Ag2ZnBr4 (P-42m)

This crystal was built from Cu2ZnBr4 (P-42m; itself a constructed crystal) by replacing Cu by Ag.

Structure relaxed by PBEsol in the program GPAW. Relaxed separately: the hybrid HSE06 (VASP) and BLYP+U (VASP; U = 5.2 eV on Cu d, U = 7.5 eV on Zn d).

Computing times, on virtual CPUs of a shared Intel Xeon server
Method | k-points | One run
PBEsol (GPAW) | 5×5×5 | 95 s on 2 CPUs
BLYP+U (VASP) | 5×5×5 | not given
r2SCAN (GPAW) | 5×5×5 | 5.4 min on 2 CPUs
HLE17 (VASP) | 5×5×5 | not given
DSH (VASP) | 3×3×3 | not given
HSE06 (VASP) | 3×3×3 | not given
One run is the wall time to compute the 7-atom cell from scratch, at fixed geometry with those k-points, plus any analysis of its bands, orbitals and charges, which differs between methods. One run of DSH (VASP) leaves out the run for its permittivity. Semilocal runs correct the energies, forces and stresses of HSE06 (VASP) for a coarse k-mesh, and a single run's time leaves them out.

The formation energy's elemental references include the Br2 molecule. The HSE06 k-mesh is coarse, which can put its gap about 0.05 eV off.

data_Ag2ZnBr4
_symmetry_space_group_name_H-M 'P-42m'
_symmetry_Int_Tables_number 111
_cell_length_a 6.046
_cell_length_b 6.046
_cell_length_c 5.589
_cell_angle_alpha 90
_cell_angle_beta 90
_cell_angle_gamma 90
loop_
_atom_site_label
_atom_site_fract_x
_atom_site_fract_y
_atom_site_fract_z
Ag1 0 0.5 0
Zn1 0.5 0.5 0.5
Br1 0.2554 0.2554 0.7177

At 0 K, PBEsol finds no imaginary vibration at the zone centre.

Band gap (eV): PBEsol gives 1.79, HSE06 gives 3.35, BLYP+U gives 2.03
Formation energy (eV/atom): PBEsol gives −0.647, HSE06 gives −0.793
Volume per atom (Å³): PBEsol gives 29.18, HSE06 gives 31.98, BLYP+U gives 34.71
Bulk modulus (GPa): PBEsol gives 16
Harmonic-mean electron mass (m_e): PBEsol gives 0.262, HSE06 gives 0.310, BLYP+U gives 0.312
Harmonic-mean hole mass (m_e): PBEsol gives 0.79, HSE06 gives 1.05

In PBEsol the gap is direct; the valence edge is mainly Br p and Ag d; the conduction edge is mainly Ag s and Br s. The tight-binding model GFN1-xTB disagrees on the harmonic-mean hole mass, giving 2.53 m_e. The hybrid DSH in the program VASP disagrees on the band gap, giving 4.46 eV.